Relaxed point defects in PtSn3Pb2O12 (P2/c)

Each is one defect in a periodic cell, named by the atoms that it adds and removes. Nearby atoms may have rearranged, and its site needn't be the most stable one. Unless it was free, the lattice is the bulk crystal's, which may come from another functional.

One Pt vacancy (O96Pb16Pt7Sn24, charge -3, atomic moments summing to 0.9 μB), relaxed in r2SCAN+rVV10:
143
Lattice="9.5918 -5.7454 -0.1667 9.5918 5.7454 -0.1667 -0.2781 0 15.9048" pbc="T T T"
O 13.235 -0.492 0.042
O 18.021 -0.485 -0.016
O 8.447 -0.507 0.113
O 13.156 -3.377 0.22
O 3.606 -0.46 0.212
O 13.159 2.323 0.191
O 8.383 -3.426 0.271
O 8.404 2.307 0.284
Sn 14.319 0.943 1.082
Sn 9.514 -4.764 1.227
Pb 11.908 -1.779 1.18
Pb 7.205 3.892 1.232
Pb 11.979 3.906 1.154
Sn 9.533 0.891 1.276
Sn 4.717 0.982 1.273
Pb 7.279 -1.778 1.353
O 10.98 -3.646 2.013
O 15.292 -0.659 1.985
O 6.021 -3.584 2.115
O 5.596 -0.701 2.127
O 10.908 2.178 2.061
O 10.483 5.078 2.084
O 10.599 -0.576 2.153
O 5.998 2.243 2.159
O 8.164 0.537 2.7
O 17.954 0.451 2.746
O 8.352 -2.519 2.932
O 13.137 -2.276 2.938
O 13.218 0.548 2.855
O 3.582 0.54 3.016
O 8.35 3.415 2.983
O 13.08 3.472 2.956
Pt 14.34 -0.886 3.722
Sn 7.122 -3.841 3.809
Sn 11.925 -3.841 3.809
Sn 7.162 1.838 3.81
Sn 11.884 1.837 3.808
Pt 9.523 4.818 3.809
Pt 4.707 -0.885 3.896
O 15.465 0.54 4.601
O 10.697 3.415 4.635
O 10.695 -2.517 4.684
O 5.91 -2.276 4.679
O 5.967 3.473 4.661
O 5.828 0.549 4.763
O 1.092 0.452 4.872
O 10.884 0.538 4.92
O 13.025 -3.584 5.502
O 13.452 -0.702 5.491
O 8.447 -0.576 5.466
O 13.049 2.244 5.458
O 8.563 5.077 5.534
O 8.067 -3.646 5.604
O 3.754 -0.659 5.632
O 8.138 2.179 5.556
Pb 11.767 -1.776 6.264
Sn 9.512 0.891 6.342
Sn 14.33 0.983 6.345
Sn 9.532 -4.764 6.391
Pb 7.138 -1.779 6.438
Pb 11.842 3.892 6.386
Sn 4.726 0.944 6.536
Pb 7.066 3.905 6.465
O 10.663 -3.426 7.346
O 10.642 2.308 7.333
O 5.891 -3.377 7.397
O 15.441 -0.459 7.406
O 5.887 2.324 7.426
O 10.599 -0.505 7.505
O 1.025 -0.485 7.634
O 5.81 -0.493 7.575
O 17.981 0.558 7.936
O 13.179 0.577 8.025
O 12.973 -2.224 8.108
O 8.391 0.569 8.136
O 3.572 0.55 8.222
O 13.002 3.48 8.175
O 8.22 -2.268 8.276
O 8.209 3.5 8.265
Sn 14.208 -0.948 9.016
Pb 7.054 -3.906 9.135
Pb 11.852 -3.864 9.054
Sn 9.424 -0.938 9.134
Pb 11.825 1.843 9.063
Sn 9.436 4.825 9.118
Sn 4.629 -0.943 9.213
Pb 7.073 1.837 9.164
O 10.739 -2.187 10.027
O 15.218 0.608 9.985
O 10.745 3.568 10.01
O 10.44 -5.121 10.084
O 5.942 -2.197 10.091
O 10.44 0.604 10.097
O 5.944 3.553 10.082
O 5.635 0.613 10.173
O 17.86 -0.555 10.692
O 13.067 -0.567 10.771
O 8.183 -3.468 10.937
O 12.995 -3.458 10.854
O 8.264 -0.558 10.868
O 12.977 2.28 10.852
O 3.481 -0.568 10.96
O 8.196 2.291 10.951
Sn 11.787 -1.921 11.726
Pt 14.177 0.869 11.668
Sn 11.785 3.832 11.725
Pt 9.384 -4.873 11.762
Sn 6.98 -1.921 11.797
Pt 9.384 0.871 11.761
Sn 6.983 3.833 11.798
Pt 4.592 0.869 11.853
O 10.585 -3.468 12.585
O 15.287 -0.567 12.564
O 10.571 2.291 12.571
O 5.773 -3.458 12.669
O 10.504 -0.558 12.655
O 5.792 2.28 12.67
O 0.909 -0.555 12.831
O 5.701 -0.567 12.752
O 13.134 0.612 13.349
O 8.329 -5.121 13.439
O 12.825 -2.197 13.432
O 8.328 0.604 13.425
O 12.824 3.553 13.442
O 8.029 -2.187 13.495
O 3.55 0.608 13.537
O 8.023 3.568 13.513
Sn 14.138 -0.943 14.309
Pb 11.714 -3.907 14.387
Sn 9.343 -0.938 14.389
Pb 11.693 1.836 14.357
Sn 9.333 4.825 14.404
Pb 6.917 -3.864 14.467
Sn 4.56 -0.948 14.506
Pb 6.945 1.842 14.459
O 10.549 -2.268 15.246
O 15.197 0.549 15.301
O 5.766 3.479 15.347
O 10.559 3.499 15.258
O 5.795 -2.225 15.414
O 10.376 0.568 15.387
O 5.59 0.576 15.498
O 0.788 0.557 15.587

One Sn vacancy (O96Pb16Pt8Sn23, charge -4), loosely relaxed in r2SCAN+rVV10:
143
Lattice="9.5918 -5.7454 -0.1667 9.5918 5.7454 -0.1667 -0.2781 0 15.9048" pbc="T T T"
O 18.005 -0.442 -0.04
O 3.642 -0.468 0.118
O 8.469 -0.483 0.126
O 13.23 -0.526 0.137
O 13.234 -3.413 0.176
O 13.199 2.374 0.247
O 8.372 -3.439 0.266
O 8.401 2.337 0.252
Sn 14.325 0.961 1.118
Sn 9.57 -4.77 1.243
Pb 7.219 -1.84 1.197
Sn 9.568 0.984 1.187
Pb 7.179 3.925 1.195
Sn 4.707 0.936 1.296
Pb 12.07 4.061 1.263
Pb 11.989 -1.984 1.391
O 10.911 -3.636 2.043
O 15.401 -0.559 2.037
O 10.962 2.177 2.02
O 6.131 -3.576 2.121
O 5.747 -0.671 2.132
O 10.49 -0.61 2.119
O 6.086 2.171 2.082
O 10.328 4.945 2.051
O 3.515 0.219 2.812
O 13.219 0.551 2.847
O 18.02 0.574 2.828
O 8.362 0.627 2.86
O 13.223 3.335 2.942
O 8.303 -2.256 2.992
O 13.303 -2.259 2.974
O 8.258 3.464 2.968
Pt 14.379 -0.833 3.726
Pt 4.752 -0.929 3.846
Pt 9.464 -0.834 3.81
Sn 7.096 1.936 3.829
Sn 11.921 1.864 3.768
Sn 7.154 -3.809 3.873
Pt 9.497 4.817 3.856
O 10.541 -2.26 4.559
O 10.619 3.335 4.594
O 5.993 -2.281 4.734
O 5.822 0.574 4.708
O 10.623 0.552 4.688
O 15.479 0.627 4.675
O 5.948 3.49 4.71
O 1.143 0.219 5.058
O 13.351 -0.61 5.416
O 12.934 -3.633 5.491
O 8.441 -0.561 5.499
O 12.881 2.176 5.515
O 8.165 -3.574 5.619
O 8.119 2.169 5.581
O 8.502 5.074 5.57
O 3.921 -0.8 5.651
Pb 11.853 -1.986 6.144
Sn 14.274 0.983 6.349
Pb 11.773 4.06 6.274
Sn 9.542 -4.811 6.407
Sn 9.517 0.96 6.418
Pb 7.072 -1.822 6.509
Sn 4.68 0.974 6.46
Pb 7.031 3.903 6.507
O 10.644 2.373 7.288
O 10.609 -3.415 7.358
O 10.613 -0.528 7.398
O 15.372 -0.485 7.409
O 5.878 2.305 7.438
O 5.85 -3.41 7.45
O 5.837 -0.443 7.575
O 1.016 -0.469 7.751
O 17.929 0.534 7.95
O 12.95 -2.234 8.141
O 8.388 0.553 8.119
O 13.167 0.587 8.061
O 12.968 3.521 8.106
O 3.571 0.541 8.201
O 8.198 -2.255 8.302
O 8.211 3.471 8.284
Pb 11.842 -3.895 9.031
Sn 14.176 -0.957 9.036
Pb 11.834 1.905 9.02
Sn 9.489 -0.934 9.077
Pb 7.041 -3.922 9.171
Sn 4.621 -0.952 9.176
Pb 7.052 1.821 9.169
Sn 9.4 4.816 9.158
O 10.735 -2.201 10.02
O 15.209 0.587 10.015
O 10.721 3.557 10.027
O 10.415 -5.114 10.093
O 5.94 -2.194 10.096
O 10.448 0.634 10.058
O 5.942 3.56 10.092
O 5.623 0.597 10.153
O 17.844 -0.554 10.72
O 12.979 -3.475 10.84
O 8.293 -0.56 10.836
O 13.057 -0.578 10.797
O 12.975 2.282 10.841
O 3.472 -0.574 10.938
O 8.188 -3.473 10.957
O 8.188 2.281 10.955
Sn 11.782 -1.942 11.72
Pt 14.163 0.865 11.688
Sn 11.782 3.817 11.72
Pt 9.389 -4.88 11.78
Sn 7.01 -1.909 11.792
Pt 4.583 0.865 11.827
Pt 9.401 0.865 11.753
Sn 6.962 3.837 11.815
O 10.585 -3.475 12.6
O 10.507 -0.579 12.643
O 15.27 -0.56 12.604
O 10.59 2.281 12.599
O 5.786 -3.465 12.652
O 5.72 -0.554 12.72
O 5.784 2.272 12.65
O 0.909 -0.574 12.836
O 17.94 0.596 13.287
O 12.829 -2.201 13.42
O 8.355 0.587 13.425
O 13.116 0.635 13.382
O 12.844 3.558 13.413
O 8.031 -2.186 13.516
O 3.558 0.632 13.514
O 8.033 3.551 13.512
Pb 6.921 -3.925 14.439
Pb 11.722 -3.894 14.409
Sn 9.388 -0.956 14.405
Sn 4.573 -0.928 14.449
Sn 14.075 -0.933 14.362
Pb 6.932 1.823 14.436
Pb 11.731 1.906 14.421
Sn 9.352 4.793 14.432
O 5.763 -2.273 15.323
O 10.615 -2.233 15.3
O 15.176 0.554 15.321
O 5.775 3.492 15.305
O 10.597 3.523 15.335
O 10.397 0.589 15.379
O 5.634 0.536 15.491
O 0.808 0.542 15.573

One Sn vacancy (O96Pb16Pt8Sn23, charge -2, atomic moments summing to 1.8 μB), loosely relaxed in r2SCAN+rVV10:
143
Lattice="9.5918 -5.7454 -0.1667 9.5918 5.7454 -0.1667 -0.2781 0 15.9048" pbc="T T T"
O 18.028 -0.444 -0.019
O 3.671 -0.5 0.12
O 8.5 -0.501 0.147
O 13.208 -3.439 0.196
O 13.258 -0.578 0.188
O 13.176 2.343 0.243
O 8.375 -3.449 0.277
O 8.382 2.316 0.266
Sn 14.328 0.973 1.123
Pb 7.218 -1.849 1.185
Sn 9.581 0.988 1.17
Pb 7.195 3.929 1.193
Pb 12.064 4.053 1.238
Sn 9.586 -4.756 1.257
Pb 11.937 -1.98 1.257
Sn 4.733 0.91 1.266
O 10.942 2.19 2.032
O 6.132 -3.571 2.135
O 10.896 -3.554 2.082
O 10.532 -0.591 2.139
O 15.406 -0.55 2.089
O 6.037 2.209 2.106
O 10.383 5.003 2.092
O 5.797 -0.651 2.153
O 3.544 0.247 2.802
O 13.204 0.549 2.845
O 18.02 0.576 2.824
O 8.395 0.608 2.879
O 13.22 3.349 2.923
O 8.319 -2.259 2.988
O 13.302 -2.228 3.012
O 8.264 3.461 2.962
Pt 14.354 -0.84 3.726
Pt 4.753 -0.921 3.834
Pt 9.488 -0.84 3.809
Sn 7.097 1.936 3.822
Sn 11.921 1.895 3.767
Sn 7.154 -3.809 3.879
Pt 9.497 4.824 3.867
O 10.54 -2.228 4.523
O 10.623 3.349 4.612
O 5.987 -2.285 4.74
O 10.639 0.549 4.691
O 5.822 0.576 4.71
O 15.448 0.608 4.656
O 5.931 3.486 4.714
O 1.115 0.247 5.067
O 13.311 -0.591 5.396
O 8.437 -0.55 5.446
O 12.946 -3.554 5.453
O 12.901 2.19 5.504
O 8.453 5.095 5.549
O 8.213 -3.536 5.596
O 3.868 -0.743 5.609
O 8.119 2.174 5.568
Pb 11.905 -1.979 6.278
Pb 11.779 4.053 6.297
Sn 9.517 -4.836 6.435
Sn 4.664 0.989 6.445
Sn 9.515 0.973 6.413
Sn 14.262 0.988 6.365
Pb 7.056 -1.816 6.509
Pb 7.032 3.897 6.517
O 10.635 -3.439 7.34
O 10.584 -0.579 7.348
O 10.666 2.343 7.292
O 5.868 -3.43 7.437
O 15.342 -0.501 7.389
O 5.875 2.296 7.425
O 5.814 -0.445 7.555
O 0.987 -0.5 7.749
O 17.904 0.515 7.955
O 13.133 0.55 8.047
O 8.378 0.527 8.089
O 12.989 3.501 8.102
O 12.985 -2.27 8.186
O 3.542 0.529 8.164
O 8.21 -2.271 8.266
O 8.22 3.445 8.273
Pb 11.842 1.901 9.039
Pb 11.841 -3.92 9.065
Sn 9.474 -0.945 9.078
Sn 14.188 -0.95 9.058
Pb 7.043 -3.916 9.181
Sn 4.613 -0.947 9.175
Pb 7.058 1.812 9.168
Sn 9.386 4.798 9.171
O 10.744 -2.199 10.007
O 10.434 0.629 10.039
O 15.197 0.608 10.014
O 10.73 3.559 10.026
O 10.395 -5.117 10.088
O 5.948 -2.181 10.082
O 5.601 0.614 10.135
O 5.957 3.566 10.087
O 17.841 -0.552 10.729
O 8.284 -0.554 10.828
O 13.056 -0.569 10.804
O 12.983 2.286 10.849
O 12.983 -3.468 10.851
O 3.464 -0.558 10.931
O 8.191 2.284 10.948
O 8.193 -3.464 10.954
Sn 11.782 -1.931 11.72
Pt 9.399 0.87 11.743
Pt 14.165 0.87 11.699
Sn 11.782 3.825 11.72
Pt 9.386 -4.873 11.782
Sn 7.008 -1.909 11.791
Pt 4.586 0.872 11.826
Sn 6.964 3.836 11.817
O 10.581 -3.468 12.59
O 10.508 -0.569 12.637
O 15.28 -0.554 12.613
O 10.582 2.287 12.592
O 5.782 -3.461 12.66
O 5.723 -0.552 12.712
O 5.779 2.281 12.653
O 0.917 -0.558 12.843
O 12.82 -2.199 13.434
O 8.368 0.608 13.427
O 13.13 0.629 13.402
O 12.835 3.559 13.415
O 8.371 -5.131 13.473
O 8.016 -2.18 13.52
O 3.577 0.628 13.519
O 8.024 3.564 13.525
Pb 6.914 -3.933 14.44
Pb 11.723 -3.92 14.376
Sn 4.587 -0.947 14.436
Sn 9.376 -0.95 14.383
Sn 14.09 -0.945 14.363
Pb 6.93 1.829 14.427
Pb 11.722 1.901 14.402
Sn 9.358 4.798 14.433
O 5.752 -2.3 15.334
O 10.579 -2.27 15.255
O 5.762 3.474 15.341
O 10.575 3.501 15.339
O 15.186 0.527 15.352
O 10.432 0.55 15.393
O 5.66 0.515 15.486
O 0.839 0.529 15.609

One Sn vacancy (O96Pb16Pt8Sn23, charge -3, atomic moments summing to 0.9 μB), loosely relaxed in r2SCAN+rVV10:
143
Lattice="9.5918 -5.7454 -0.1667 9.5918 5.7454 -0.1667 -0.2781 0 15.9048" pbc="T T T"
O 18.007 -0.445 -0.034
O 3.647 -0.478 0.112
O 8.483 -0.49 0.134
O 13.229 -3.421 0.181
O 13.237 -0.552 0.164
O 13.186 2.361 0.247
O 8.374 -3.443 0.267
O 8.381 2.326 0.265
Sn 14.326 0.969 1.123
Sn 9.576 -4.769 1.243
Pb 7.221 -1.845 1.19
Sn 9.571 0.99 1.177
Pb 7.178 3.93 1.197
Pb 11.959 -1.986 1.317
Sn 4.715 0.918 1.28
Pb 12.065 4.058 1.25
O 10.921 -3.621 2.039
O 10.952 2.184 2.024
O 6.138 -3.575 2.126
O 5.767 -0.665 2.138
O 10.514 -0.597 2.114
O 15.384 -0.564 2.061
O 6.032 2.203 2.109
O 10.337 4.956 2.06
O 3.526 0.226 2.809
O 18.02 0.575 2.824
O 8.373 0.618 2.872
O 13.215 0.563 2.854
O 13.226 3.342 2.932
O 8.321 -2.252 2.986
O 13.218 -2.204 3.043
O 8.251 3.463 2.968
Pt 14.352 -0.831 3.739
Pt 4.758 -0.925 3.843
Pt 9.491 -0.831 3.797
Sn 7.089 1.939 3.828
Sn 11.921 1.889 3.768
Sn 7.162 -3.806 3.875
Pt 9.492 4.82 3.859
O 10.624 -2.205 4.492
O 10.616 3.342 4.603
O 5.999 -2.282 4.734
O 5.822 0.575 4.711
O 10.627 0.564 4.681
O 15.47 0.618 4.664
O 5.93 3.493 4.716
O 1.132 0.226 5.06
O 13.328 -0.597 5.422
O 12.921 -3.621 5.494
O 8.459 -0.564 5.475
O 12.891 2.185 5.511
O 8.219 -3.542 5.593
O 3.913 -0.789 5.642
O 8.112 2.17 5.576
O 8.483 5.08 5.565
Pb 11.884 -1.988 6.219
Pb 11.777 4.057 6.286
Sn 9.535 -4.827 6.423
Sn 9.516 0.969 6.413
Sn 14.271 0.99 6.359
Pb 7.072 -1.816 6.506
Sn 4.674 0.977 6.459
Pb 7.029 3.899 6.514
O 10.656 2.36 7.288
O 5.87 -3.42 7.437
O 10.613 -3.421 7.355
O 10.606 -0.553 7.37
O 15.359 -0.49 7.401
O 5.876 2.302 7.434
O 5.835 -0.444 7.569
O 1.011 -0.479 7.756
O 17.919 0.524 7.951
O 8.391 0.543 8.105
O 13.155 0.575 8.059
O 12.98 3.512 8.102
O 12.965 -2.248 8.168
O 3.566 0.536 8.196
O 8.203 -2.259 8.287
O 8.215 3.459 8.278
Pb 11.841 -3.91 9.048
Sn 14.183 -0.953 9.049
Pb 11.84 1.907 9.03
Sn 9.487 -0.94 9.076
Pb 7.043 -3.919 9.175
Sn 4.622 -0.953 9.176
Pb 7.054 1.814 9.166
Sn 9.393 4.806 9.165
O 10.739 -2.203 10.015
O 10.446 0.631 10.048
O 15.206 0.596 10.017
O 10.724 3.557 10.027
O 10.407 -5.118 10.093
O 5.944 -2.194 10.091
O 5.949 3.56 10.09
O 5.622 0.597 10.151
O 17.842 -0.554 10.723
O 12.981 -3.475 10.846
O 8.293 -0.56 10.83
O 13.057 -0.576 10.802
O 12.978 2.283 10.847
O 3.471 -0.569 10.935
O 8.191 -3.471 10.955
O 8.188 2.281 10.95
Sn 11.782 -1.94 11.72
Pt 9.401 0.866 11.746
Pt 14.163 0.866 11.695
Sn 11.782 3.822 11.72
Pt 9.387 -4.879 11.781
Sn 7.01 -1.91 11.791
Pt 4.586 0.866 11.826
Sn 6.962 3.836 11.816
O 10.583 -3.475 12.595
O 10.507 -0.576 12.639
O 15.272 -0.56 12.61
O 10.586 2.284 12.593
O 5.784 -3.464 12.657
O 5.722 -0.554 12.717
O 5.781 2.275 12.652
O 0.91 -0.569 12.839
O 17.942 0.597 13.29
O 12.825 -2.203 13.426
O 8.358 0.596 13.423
O 13.119 0.631 13.392
O 12.84 3.557 13.414
O 8.024 -2.185 13.518
O 3.565 0.628 13.514
O 8.029 3.551 13.516
Pb 6.918 -3.931 14.439
Pb 11.723 -3.91 14.393
Sn 9.381 -0.952 14.391
Sn 4.579 -0.939 14.442
Sn 14.077 -0.939 14.364
Pb 6.929 1.826 14.431
Pb 11.724 1.907 14.41
Sn 9.35 4.793 14.431
O 5.758 -2.286 15.329
O 10.6 -2.248 15.273
O 15.173 0.544 15.336
O 5.77 3.486 15.321
O 10.584 3.513 15.338
O 10.409 0.575 15.382
O 5.644 0.525 15.489
O 0.814 0.537 15.578

One Sn vacancy (O96Pb16Pt8Sn23, charge -1, atomic moments summing to 2.7 μB), loosely relaxed in r2SCAN+rVV10:
143
Lattice="9.5918 -5.7454 -0.1667 9.5918 5.7454 -0.1667 -0.2781 0 15.9048" pbc="T T T"
O 18.078 -0.469 0.023
O 3.696 -0.515 0.148
O 13.208 -3.454 0.207
O 13.272 -0.592 0.188
O 8.506 -0.508 0.151
O 13.171 2.316 0.233
O 8.37 -3.453 0.271
O 8.377 2.315 0.283
Sn 14.337 0.962 1.116
Sn 9.603 -4.731 1.244
Pb 7.215 -1.848 1.181
Sn 9.582 0.981 1.168
Pb 7.188 3.932 1.193
Pb 12.066 4.006 1.205
Pb 11.943 -1.976 1.255
Sn 4.768 0.915 1.253
O 10.924 2.206 2.04
O 6.123 -3.564 2.131
O 10.902 -3.538 2.098
O 10.545 -0.58 2.148
O 15.423 -0.542 2.1
O 6.05 2.216 2.119
O 10.466 5.061 2.147
O 5.811 -0.639 2.18
O 3.563 0.239 2.799
O 13.209 0.55 2.841
O 18.045 0.59 2.812
O 8.399 0.62 2.883
O 13.204 3.362 2.924
O 8.319 -2.259 2.981
O 13.316 -2.231 3.011
O 8.263 3.502 2.997
Pt 14.357 -0.839 3.73
Pt 4.728 -0.903 3.849
Pt 9.486 -0.839 3.806
Sn 7.101 1.934 3.837
Sn 11.921 1.886 3.768
Sn 7.15 -3.812 3.865
Pt 9.523 4.843 3.853
O 10.525 -2.232 4.526
O 10.639 3.362 4.612
O 5.988 -2.244 4.706
O 5.798 0.589 4.724
O 10.634 0.551 4.695
O 15.443 0.62 4.652
O 5.932 3.487 4.721
O 1.098 0.24 5.07
O 12.939 -3.539 5.437
O 13.298 -0.58 5.389
O 8.419 -0.542 5.435
O 12.918 2.206 5.495
O 8.44 5.107 5.522
O 8.201 -3.53 5.583
O 3.786 -0.685 5.555
O 8.127 2.182 5.571
Pb 11.899 -1.976 6.28
Pb 11.776 4.007 6.33
Sn 9.484 -4.83 6.449
Sn 9.505 0.961 6.419
Sn 14.26 0.982 6.368
Pb 7.063 -1.813 6.509
Sn 4.648 1.014 6.458
Pb 7.036 3.898 6.521
O 10.634 -3.454 7.329
O 10.57 -0.592 7.348
O 10.671 2.316 7.302
O 5.873 -3.43 7.419
O 15.337 -0.508 7.385
O 5.881 2.293 7.431
O 5.765 -0.469 7.513
O 0.963 -0.515 7.721
O 13.127 0.54 8.044
O 17.887 0.503 7.955
O 8.352 0.504 8.083
O 12.993 3.487 8.105
O 12.987 -2.281 8.179
O 3.517 0.517 8.155
O 8.213 -2.287 8.26
O 8.23 3.436 8.266
Pb 11.837 -3.917 9.068
Sn 9.464 -0.953 9.083
Sn 14.186 -0.958 9.058
Pb 11.847 1.883 9.058
Pb 7.032 -3.914 9.181
Sn 4.607 -0.944 9.174
Pb 7.065 1.815 9.176
Sn 9.383 4.794 9.175
O 10.745 -2.198 10.005
O 10.418 0.629 10.034
O 15.188 0.609 10.006
O 10.739 3.562 10.018
O 10.384 -5.115 10.081
O 5.949 -2.173 10.074
O 5.589 0.623 10.123
O 5.963 3.568 10.087
O 17.84 -0.551 10.73
O 8.279 -0.552 10.83
O 13.053 -0.568 10.802
O 12.985 -3.465 10.85
O 3.461 -0.553 10.93
O 12.986 2.288 10.855
O 8.189 -3.465 10.952
O 8.196 2.288 10.951
Sn 11.782 -1.931 11.72
Pt 9.397 0.869 11.743
Pt 14.166 0.869 11.696
Sn 11.782 3.83 11.72
Pt 9.385 -4.871 11.783
Sn 7.006 -1.908 11.787
Pt 4.587 0.875 11.824
Sn 6.966 3.837 11.82
O 10.579 -3.465 12.59
O 10.51 -0.567 12.638
O 15.285 -0.551 12.61
O 10.578 2.288 12.585
O 5.776 -3.458 12.656
O 5.723 -0.551 12.71
O 5.783 2.281 12.655
O 0.919 -0.553 12.844
O 12.819 -2.198 13.435
O 8.376 0.609 13.434
O 13.146 0.629 13.406
O 12.825 3.562 13.422
O 8.383 -5.122 13.485
O 8.009 -2.178 13.521
O 3.588 0.631 13.526
O 8.023 3.572 13.533
Pb 6.907 -3.93 14.432
Pb 11.727 -3.917 14.373
Sn 4.59 -0.952 14.432
Sn 9.378 -0.958 14.382
Sn 14.1 -0.953 14.357
Pb 6.94 1.832 14.426
Pb 11.717 1.883 14.383
Sn 9.365 4.801 14.433
O 5.742 -2.309 15.341
O 10.577 -2.281 15.261
O 5.759 3.459 15.347
O 10.571 3.487 15.335
O 10.438 0.54 15.396
O 15.212 0.504 15.358
O 5.677 0.503 15.485
O 0.864 0.517 15.618

One interstitial O atom (O97Pb16Pt8Sn24, charge -2), loosely relaxed in r2SCAN+rVV10:
145
Lattice="9.5918 -5.7454 -0.1667 9.5918 5.7454 -0.1667 -0.2781 0 15.9048" pbc="T T T"
O 17.945 -0.367 -0.168
O 13.203 -0.457 0.049
O 3.685 -0.503 0.125
O 13.182 -3.365 0.17
O 8.477 -0.484 0.162
O 8.427 2.37 0.25
O 13.158 2.39 0.272
O 8.41 -3.454 0.353
Pb 11.922 -1.797 1.116
Sn 14.321 0.98 1.095
Sn 9.719 -4.818 1.21
Pb 7.201 -1.827 1.223
Sn 9.542 1.004 1.189
Pb 7.271 3.972 1.209
Pb 11.941 4.093 1.212
Sn 4.607 0.944 1.33
O 9.938 4.679 1.883
O 15.274 -0.663 1.969
O 6.154 2.144 2.007
O 10.937 2.19 2.027
O 6.097 -3.574 2.132
O 10.591 -3.234 2.15
O 10.544 -0.526 2.134
O 2.304 0.468 2.054
O 5.663 -0.685 2.162
O 17.982 0.551 2.743
O 13.222 0.57 2.846
O 13.076 -2.279 2.866
O 8.394 0.576 2.928
O 13.083 3.544 2.978
O 8.208 -2.201 3.08
O 8.129 3.473 3.114
O 4.222 0.936 3.42
Sn 11.921 -3.946 3.614
Pt 14.305 -0.909 3.702
Sn 11.923 1.921 3.746
Sn 7.129 -3.861 3.842
Pt 9.527 -0.867 3.815
Sn 6.999 1.849 3.817
Pt 9.432 4.809 3.796
Pt 4.822 -0.887 3.964
O 10.702 -2.307 4.601
O 15.478 0.47 4.615
O 10.652 3.405 4.62
O 10.673 0.541 4.708
O 5.806 3.366 4.731
O 5.833 -2.461 4.756
O 1.046 0.489 4.808
O 6.068 0.35 4.955
O 13.343 -0.668 5.432
O 12.828 -3.652 5.49
O 8.1 2.131 5.547
O 12.91 2.141 5.498
O 8.133 -3.6 5.58
O 8.629 -0.735 5.584
O 8.583 5.077 5.58
O 3.82 -0.7 5.671
Pb 11.824 -1.852 6.346
Sn 14.311 0.942 6.323
Sn 9.53 -4.784 6.408
Sn 9.497 0.956 6.417
Pb 7.051 3.89 6.44
Pb 11.836 3.905 6.366
Pb 7.029 -1.82 6.454
Sn 4.684 0.968 6.515
O 10.643 -3.42 7.349
O 10.658 2.317 7.326
O 5.873 -3.446 7.41
O 15.407 -0.511 7.374
O 5.865 2.311 7.41
O 10.628 -0.475 7.487
O 1.035 -0.487 7.63
O 5.812 -0.493 7.587
O 17.969 0.536 7.935
O 13.176 0.54 8.017
O 13.015 -2.277 8.13
O 8.36 0.536 8.101
O 13.006 3.46 8.146
O 8.2 -2.268 8.235
O 3.563 0.531 8.202
O 8.218 3.46 8.224
Sn 14.22 -0.953 9.03
Pb 11.863 -3.902 9.071
Sn 9.421 -0.952 9.116
Pb 11.855 1.822 9.069
Sn 9.431 4.788 9.105
Pb 7.065 -3.917 9.15
Sn 4.628 -0.968 9.209
Pb 7.059 1.83 9.157
O 10.759 -2.186 9.989
O 15.233 0.598 9.991
O 10.758 3.546 9.988
O 5.957 -2.209 10.093
O 5.626 0.609 10.135
O 10.413 0.614 10.07
O 5.959 3.553 10.072
O 0.855 0.6 10.215
O 17.866 -0.565 10.665
O 13.007 -3.454 10.845
O 13.059 -0.549 10.759
O 13.007 2.285 10.841
O 8.222 -3.458 10.916
O 3.479 -0.57 10.935
O 8.267 -0.563 10.858
O 8.202 2.292 10.929
Pt 9.402 -4.884 11.725
Sn 11.783 -1.908 11.709
Pt 14.19 0.869 11.677
Sn 11.791 3.814 11.712
Sn 6.999 -1.947 11.81
Pt 4.603 0.867 11.824
Pt 9.386 0.874 11.759
Sn 6.985 3.833 11.795
O 10.604 -3.478 12.548
O 10.492 -0.566 12.641
O 15.282 -0.577 12.567
O 5.787 2.277 12.642
O 10.594 2.279 12.588
O 5.823 -3.495 12.685
O 5.729 -0.562 12.718
O 0.912 -0.576 12.793
O 17.903 0.569 13.184
O 13.111 0.611 13.338
O 12.828 -2.183 13.413
O 8.343 0.631 13.445
O 12.863 3.551 13.404
O 8.047 -2.196 13.521
O 3.586 0.613 13.504
O 8.026 3.526 13.491
Pb 11.756 -3.911 14.333
Sn 14.128 -0.925 14.314
Sn 9.349 -0.913 14.384
Pb 11.752 1.896 14.408
Sn 9.33 4.793 14.359
Pb 7.006 -3.945 14.494
Sn 4.603 -0.947 14.461
Pb 6.886 1.845 14.46
O 10.557 -2.26 15.221
O 5.806 -2.285 15.341
O 15.138 0.599 15.295
O 5.782 3.523 15.34
O 10.588 3.54 15.269
O 10.411 0.571 15.403
O 5.617 0.546 15.519
O 0.763 0.594 15.46
